Relaxed surfaces of Ta4TiZrN4O8 (P-1)

Miller indices refer to the conventional cell with roughly a = 5.0 Å, b = 7.2 Å, c = 11.3 Å, alpha = 73.2°, beta = 94.4°, gamma = 83.1°. A slab's termination, or an adsorbate's site, needn't be the most stable one. Unless it was free, the lattice is the bulk crystal's, which may come from another functional.

A (10-2) slab (24 N, 48 O, 24 Ta, 6 Ti and 6 Zr atoms), relaxed in r2SCAN:
108
Lattice="7.1989 0 0 -2.7851 13.8272 0 0 0 26.9832" pbc="T T F"
O -0.624 6.377 7.311
O 1.136 8.726 7.581
O 4.889 9.027 7.764
O -1.236 11.525 7.948
Ta 5.24 7.164 8.341
Ti -0.473 9.947 8.44
O 1.45 4.974 8.5
Ta 1.077 6.841 8.484
Zr 2.833 9.533 8.471
O 1.187 10.955 8.647
N 3.108 7.328 8.719
N 0.945 0.412 8.85
O 3.544 11.481 8.867
N 4.46 0.694 8.993
O 5.696 3.261 9.226
N -0.528 7.957 9.336
Ta 1.89 12.628 9.544
Ta -1.955 12.394 9.56
Ta 6.37 1.425 9.666
Ta 2.515 1.147 9.872
O 0.863 2.472 10.05
N 4.997 6.033 10.063
O -1.211 10.386 10.125
O 3.286 3.046 10.248
N 0.012 12.968 10.225
O 2.533 9.179 10.438
N 3.538 13.389 10.444
Zr 1.571 4.338 10.458
N 1.245 6.585 10.479
Ti 4.928 3.964 10.698
Ta 3.256 7.132 10.797
Ta -0.653 6.884 11.155
O 5.679 2.068 11.391
O -0.344 4.776 11.359
O 4.885 8.205 11.379
O 1.809 11.654 11.403
O 3.17 5.267 11.613
O -1.825 12.104 11.716
O 2.148 0.929 11.791
O 0.098 8.697 11.832
Ta -1.572 10.009 12.066
Ti 0.154 12.816 12.243
Ta 1.723 9.774 12.261
O 2.506 7.858 12.512
Zr 3.461 12.606 12.478
O 4.483 0.012 12.716
N 1.497 3.45 12.681
N 3.739 10.42 12.69
N 4.971 3.88 12.892
N 0.046 10.902 12.972
O -0.953 6.51 13.053
O 6.975 0.564 13.151
Ta 5.244 1.856 13.369
Ta -0.236 4.487 13.418
Ta 1.393 1.666 13.566
Ta 3.113 4.297 13.614
O 1.381 5.589 13.832
O -0.675 13.471 13.93
N -1.674 9.078 14.011
N 3.386 2.273 14.091
N -0.34 2.703 14.302
O 3.873 6.141 14.267
N 1.833 9.56 14.293
Zr 2.11 7.375 14.505
O 3.065 12.122 14.471
Ti 5.417 7.164 14.74
Ta 3.849 10.206 14.722
Ta -0.056 9.971 14.917
O -0.991 5.224 15.193
O -1.725 11.284 15.151
O 0.197 7.876 15.267
O 5.186 0.886 15.37
O 1.501 1.377 15.624
O 2.678 4.085 15.592
O 3.763 8.326 15.58
O 0.686 11.775 15.604
Ta -0.975 13.096 15.828
Ta 2.315 12.848 16.186
Ti 3.428 2.189 16.285
Zr 6.785 1.815 16.526
N 2.034 6.591 16.539
O 3.038 10.801 16.546
N 4.327 13.395 16.504
O 5.07 3.107 16.735
N 5.559 7.012 16.758
N 3.359 0.12 16.92
O 0.294 3.681 16.933
O -0.417 9.594 16.858
Ta 5.841 5.006 17.112
Ta 1.987 4.728 17.317
Ta 3.682 7.353 17.439
Ta 0.327 7.587 17.423
N -1.1 12.023 17.647
O 2.66 2.892 17.757
N 3.897 5.459 17.99
N 0.212 5.741 18.133
O 2.027 8.499 18.116
O 4.385 9.026 18.336
N 2.464 12.652 18.264
O 6.906 1.179 18.483
Ti -1.154 10.033 18.543
Zr 2.739 10.448 18.513
Ta 4.494 13.139 18.499
Ta 0.331 12.816 18.642
O -0.392 8.455 19.035
O 0.682 10.954 19.219
O 4.435 11.254 19.402
O -1.003 13.603 19.672

A (121) slab (32 N, 64 O, 32 Ta, 8 Ti and 8 Zr atoms), relaxed in r2SCAN:
144
Lattice="11.5915 0 0 -4.8716 10.8701 0 0 0 26.6777" pbc="T T F"
O 2.822 1.014 7.499
N 0.166 4.81 7.505
O 3.076 8.297 7.551
O 8.816 4.611 7.654
O -0.258 1.801 7.848
N 5.947 5.469 7.939
O 5.298 2.056 8.016
N 0.299 9.275 8.043
N 5.939 9.312 8.019
Ta -1.139 3.685 8.347
O 3.459 5.664 8.339
Zr 4.734 7.393 8.3
O 8.994 2.003 8.37
Ta 4.26 0.219 8.459
O -2.75 7.149 8.602
O -2.071 9.493 8.553
Ta 10.279 0.302 8.674
O 2.863 3.426 8.675
Ta 4.842 4.023 8.672
Ta 1.575 5.056 8.81
Ti -0.895 7.953 8.763
O 3.459 10.614 8.758
Zr 1.602 1.776 8.942
Ti 7.166 1.685 8.959
Ta 7.673 5.421 8.951
Ta -3.929 8.881 9.022
Ta 2.136 9.183 8.96
O 0.912 6.957 9.219
N 6.764 3.521 9.445
N -4.253 10.805 9.51
N 6.016 0.199 9.588
O 6.534 7.315 9.637
N 0.391 3.607 9.714
O 3.322 0.886 10.013
O 9.471 4.538 9.952
O 3.796 8.057 9.952
O 10.186 0.717 10.56
O 4.688 4.383 10.565
O -0.887 8.101 10.585
O 7.532 1.65 10.932
N 2.066 5.259 10.957
N -3.528 8.857 11.044
N 1.864 9.027 11.038
N 7.396 5.433 11.119
O 1.291 1.758 11.226
Zr 0.878 7.08 11.405
Ta 6.465 3.473 11.474
Ta -4.526 10.648 11.514
Ta 6.322 0.055 11.633
O 5.683 9.189 11.624
O 5.192 1.925 11.7
Ta 0.882 3.739 11.686
O -0.363 5.484 11.731
Ti 6.897 7.277 11.685
Ti 3.243 1.348 11.926
Ta 9.308 4.916 11.894
O 4.959 6.755 11.925
Ta 3.815 8.588 11.886
O -1.048 3.178 11.989
O -0.448 10.388 11.988
Zr 9.252 1.614 12.196
Ta 3.685 5.252 12.181
Ta -1.797 8.95 12.227
O -2.645 6.91 12.387
N 3.382 10.48 12.434
N 2.826 3.24 12.467
N 8.088 3.425 12.649
O 2.622 7.063 12.665
N -2.828 10.703 12.659
O 5.418 4.338 12.949
O -0.112 7.953 13.025
O 10.963 0.673 13.072
O 6.846 7.74 13.606
O 6.329 0.46 13.653
O 0.798 4.075 13.729
O 3.595 1.35 14.013
N -1.871 4.987 14.028
N 4.173 8.58 14.018
N 3.391 5.173 14.211
N -2.037 8.802 14.244
O 8.862 1.503 14.291
Ta 2.532 3.16 14.496
Zr -3.035 6.798 14.482
Ta 3.142 10.332 14.451
O 7.265 5.234 14.689
O 1.793 8.895 14.69
O 1.257 1.658 14.753
Ta 8.5 3.497 14.784
Ti 2.974 7.064 14.752
Ta -2.469 10.694 14.792
O 6.58 2.928 14.947
Ti 10.911 1.136 14.993
Ta 5.335 4.674 14.992
O 1.025 6.487 14.978
Ta -0.105 8.358 15.045
O -4.337 10.094 15.054
Ta -0.248 4.939 15.204
Ta 5.872 8.634 15.163
Zr 5.339 1.333 15.273
O 4.926 6.655 15.451
N -1.179 2.98 15.559
N -0.519 10.256 15.64
N 4.874 10.425 15.634
N 4.151 3.153 15.72
O -1.315 6.762 15.745
O 7.104 0.311 16.093
O 1.529 4.03 16.113
O 7.622 7.695 16.117
O 2.421 0.356 16.726
O 8.337 3.875 16.725
O 2.895 7.527 16.664
O -0.317 1.097 17.041
N 5.826 4.805 16.964
N 0.201 8.213 17.09
N -0.547 4.891 17.233
N 5.599 8.477 17.168
O 5.305 1.455 17.459
Ta 10.135 2.992 17.727
Zr 4.615 6.636 17.736
Ti -0.949 6.727 17.719
Ta -0.79 10.1 17.718
Ta 5.274 10.402 17.656
Ti 7.112 0.46 17.915
Ta 4.642 3.357 17.867
O -2.114 8.668 17.919
Ta 1.375 4.39 18.006
O 3.354 4.987 18.002
Ta 7.529 8.111 18.003
O 8.967 1.263 18.076
O 3.416 9.789 18.124
Ta 1.957 8.194 18.219
O 2.758 2.749 18.338
Ta 7.356 4.728 18.331
O -2.777 6.41 18.307
Zr 1.483 1.019 18.378
N 1.047 10.008 18.635
N 0.27 2.944 18.739
O 0.919 6.356 18.662
N 6.998 9.97 18.659
O 6.475 6.611 18.83
O 8.993 3.802 19.024
O 3.141 0.115 19.127
N 6.051 3.602 19.173
O 3.395 7.398 19.179

A (103) slab (32 N, 64 O, 32 Ta, 8 Ti and 8 Zr atoms), relaxed in r2SCAN:
144
Lattice="7.1989 0 0 1.5203 19.4278 0 0 0 25.5686" pbc="T T F"
O 6.08 5.314 7.529
O 1.87 11.616 7.505
O 4.879 18.266 7.604
N 4.337 3.034 7.801
O 7.174 9.505 7.827
N 2.87 15.842 7.767
O 5.824 0.252 7.894
O 1.289 6.536 7.907
N 0.659 2.882 8.01
O 4.26 13.091 7.985
O 3.602 9.348 8.09
N 6.425 15.734 8.103
Ta 5.953 1.958 8.494
Ta 0.484 4.828 8.549
Zr 1.652 8.392 8.503
Ta 4.462 14.878 8.538
Ta 3.414 11.268 8.574
Ti 6.276 17.672 8.55
Zr 3.176 17.906 8.667
Ta 2.59 2.475 8.756
Ta 4.653 4.865 8.761
Ta 7.49 11.404 8.811
Ta 8.34 15.258 8.754
Ti 5.616 8.794 8.949
O 7.748 13.385 8.855
O 1.79 0.556 9.147
N 2.574 4.421 9.118
N 5.51 10.81 9.136
O 8.313 17.306 9.094
O 4.738 6.984 9.197
O 4.676 16.822 9.649
N 6.098 4.028 9.706
N 1.762 10.43 9.662
O 4.313 1.645 9.805
O 2.88 14.606 9.831
O 7.165 8.163 9.868
O 6.706 1.327 10.268
O 2.423 7.749 10.306
O 5.418 14.227 10.317
O 0.634 5.54 10.497
N 3.568 11.914 10.491
N 6.456 18.375 10.488
O 1.947 2.473 10.7
O 7.79 15.465 10.711
O 4.853 9.019 10.768
N 2.783 18.077 10.835
O 4.209 5.193 10.926
N 7.101 11.757 10.872
Ta 1.161 0.664 11.181
Ta 5.223 10.949 11.217
Zr 2.263 4.444 11.314
Ta 4.062 7.175 11.283
Ta 8.087 17.431 11.258
Ti 6.919 13.718 11.355
Ta 5.034 0.92 11.49
Ta 1.879 11.146 11.54
Zr 3.691 13.893 11.537
Ta 4.793 17.633 11.543
Ti 6.209 4.631 11.617
Ta 0.746 7.431 11.608
N 3.138 0.236 11.849
N 6.064 6.654 11.901
O 1.715 13.186 11.933
O 5.341 2.821 12.063
O 1.143 9.333 12.06
O 4.02 15.846 12.098
N 8.213 19.311 12.303
N 2.354 6.394 12.351
O 5.321 12.75 12.409
O 3.52 10.594 12.507
O 0.525 4.072 12.583
O 6.43 17.026 12.574
O 5.987 10.141 12.985
O 1.603 16.616 12.994
O 2.993 3.62 13.062
O 1.192 1.464 13.16
N 4.159 7.82 13.218
N 7.019 14.331 13.265
O 5.37 4.881 13.509
O 1.172 11.393 13.506
O 4.013 17.796 13.471
O 4.798 1.028 13.635
N 7.648 7.559 13.667
N 3.375 13.977 13.72
Zr 2.822 0.321 14.032
Ta 4.634 3.068 14.028
Ta 5.767 6.783 13.961
Ti 7.503 9.583 13.951
Ta 3.24 16.009 14.026
Ta 1.479 13.294 14.079
Ti 6.793 0.496 14.213
Ta 2.451 7.039 14.286
Zr 4.25 9.77 14.255
Ta 7.145 16.21 14.311
Ta 1.289 3.265 14.352
Ta 5.352 13.549 14.387
O 2.304 9.021 14.643
N 6.61 2.457 14.697
N 5.25 15.565 14.734
O 1.66 5.195 14.8
O 4.566 11.74 14.869
O 7.442 18.177 14.857
N 2.945 2.3 15.078
O 5.879 8.674 15.071
N 1.577 15.267 15.08
O 4.09 6.465 15.262
O 7.006 12.887 15.301
O 2.615 19.414 15.251
O 6.546 6.051 15.7
O 5.153 19.036 15.738
O 2.2 12.569 15.764
N 4.751 3.784 15.907
N 7.614 10.186 15.863
O 3.357 16.82 15.919
N 1.003 3.404 16.433
O 1.775 7.23 16.372
O 4.723 13.658 16.422
N 3.939 9.793 16.451
O 6.919 16.336 16.474
Ti 0.896 5.42 16.62
O 5.964 0.828 16.714
Ta 6.222 2.81 16.758
Ta 1.86 9.349 16.808
Ta 3.923 11.739 16.813
Ta 6.892 18.383 16.814
Zr 4.857 15.736 16.901
Ta 3.098 2.946 16.994
Ta 6.029 9.386 17.019
Ti 1.757 15.969 17.018
Ta 3.571 18.764 17.031
Zr 4.86 5.822 17.066
Ta 7.759 12.256 17.074
O 2.911 4.866 17.479
N 1.608 17.907 17.466
O 2.253 1.123 17.584
N 5.854 11.332 17.559
O 6.537 4.709 17.741
O 5.224 7.678 17.662
O 7.888 13.961 17.675
N 2.176 11.18 17.767
N 5.163 17.8 17.801
O 7.632 8.9 18.04
O 3.154 15.376 17.964
O 4.642 2.598 18.064

A (-121) slab (32 N, 64 O, 32 Ta, 8 Ti and 8 Zr atoms), relaxed in r2SCAN:
144
Lattice="12.0534 0 0 -5.6577 11.6482 0 0 0 25.5876" pbc="T T F"
O 3.524 3.095 7.564
O -2.326 6.843 7.599
O 3.7 10.715 7.675
N 6.152 1.936 7.799
O 0.381 5.767 7.814
N 6.602 9.69 7.834
O 0.576 2.788 7.87
O 0.907 10.459 7.898
N 9.566 3.889 8.044
O 7.003 6.65 7.986
N 3.233 7.671 7.976
O -2.374 11.468 8.031
Zr 2.335 1.72 8.457
Ta 2.527 9.421 8.523
Ta 5.53 0.265 8.606
Ta -0.495 4.119 8.604
Ta 8.679 5.582 8.587
Ti 6.015 7.978 8.631
Zr 8.13 2.323 8.73
Ta 4.992 3.337 8.785
Ta 2.09 6.341 8.802
Ta -3.771 10.118 8.801
Ta 5.278 11.122 8.834
Ti -0.986 7.337 8.857
N 0.827 0.178 9.12
O 9.831 1.145 9.15
O 7.014 4.085 9.056
O 3.768 5.078 9.245
N 0.942 7.91 9.244
O -2.076 8.928 9.186
N 4.215 1.766 9.649
O 4.592 9.451 9.587
N -1.625 5.759 9.699
O 7.028 0.744 9.823
O 1.037 4.66 9.888
O 7.346 8.561 9.884
O -0.828 3.079 10.29
O 5.401 6.943 10.301
O -0.513 10.937 10.315
O 1.887 2.103 10.502
N 2.18 9.838 10.482
N 8.076 5.87 10.571
O 8.522 2.816 10.74
O 2.631 6.716 10.734
O -3.33 10.636 10.713
N 5.287 3.798 10.892
N 5.469 11.573 10.889
O -0.676 7.627 11.049
Ta 4.306 5.549 11.195
Ta 1.009 0.408 11.276
Ta 10.218 1.715 11.296
Ti 7.248 4.169 11.279
Ta 1.298 8.16 11.312
Zr -1.642 9.49 11.254
Ti 0.8 3.722 11.517
Ta 3.759 2.298 11.57
Ta -2.167 6.115 11.613
Ta 7.044 7.465 11.57
Zr 4.062 9.992 11.577
Ta 1.078 11.379 11.597
O 8.704 0.253 11.875
N 2.784 4.047 11.909
N -3.087 7.938 11.925
O 5.449 1.197 12.078
O -0.48 5.015 12.078
O 5.755 8.903 12.052
N 0.012 1.92 12.321
O 6.197 5.729 12.302
N 0.272 9.67 12.388
O 2.728 0.917 12.517
O 8.885 4.756 12.634
O 2.939 8.629 12.6
O 1.166 7.071 12.987
O -4.779 10.944 12.953
O 7.035 3.135 13.07
N 3.834 6.03 13.2
N 9.75 2.132 13.267
O -2.092 9.972 13.286
O 4.314 2.855 13.51
O -1.649 6.797 13.536
O 4.585 10.685 13.509
N 6.979 0.004 13.678
O 1.059 3.798 13.713
N 7.192 7.762 13.662
Ta 6.004 1.754 14.017
Ta 3.027 4.321 13.99
Zr 0.044 5.708 14.011
Ta -2.939 8.235 14.018
Ta 6.273 9.585 13.975
Ti 8.963 0.33 14.071
Ta -0.455 2.336 14.292
Ta 8.753 3.644 14.312
Zr 5.747 6.21 14.334
Ta 2.807 7.54 14.276
Ti -3.143 11.531 14.309
Ta -0.201 10.151 14.392
O 4.781 8.073 14.539
N 4.476 0.254 14.695
N -1.363 4.127 14.698
O 1.241 1.236 14.848
O 7.435 5.064 14.875
O 1.474 8.984 14.854
N -3.971 9.83 15.017
O 7.876 1.949 15.085
N 1.925 5.862 15.106
O 10.591 0.973 15.297
O 4.618 4.763 15.273
O -1.295 8.758 15.286
O -3.241 7.139 15.703
O 3.068 11.04 15.7
O 2.735 3.308 15.765
N 5.548 2.286 15.938
N 5.73 9.941 15.888
O -0.486 6.249 16
N 3.164 7.79 16.344
O 0.337 10.622 16.342
O -0.068 2.907 16.438
O 6.181 6.772 16.402
N 8.936 3.874 16.468
O -2.909 11.615 16.532
Ti 5.091 8.363 16.731
Ta 4.771 0.715 16.803
Ta -1.173 4.578 16.753
Ta 7.876 5.582 16.787
Ta 2.015 9.359 16.785
Zr 1.633 1.729 16.857
Ta 4.232 3.787 16.982
Ti -1.91 7.722 16.957
Ta -4.574 10.118 17
Ta 4.601 11.581 16.984
Zr 7.428 2.332 17.131
Ta 1.578 6.279 17.064
N 0.197 0.163 17.543
O 6.479 4.233 17.557
N 0.873 8.029 17.612
O -2.898 9.05 17.601
O 9.187 1.263 17.718
O 3.198 5.241 17.689
N 3.611 2.116 17.789
N -2.497 6.01 17.754
O 3.724 9.933 17.773
O 0.405 4.985 17.913
O 6.239 0.957 18.024
O 6.431 8.858 17.989
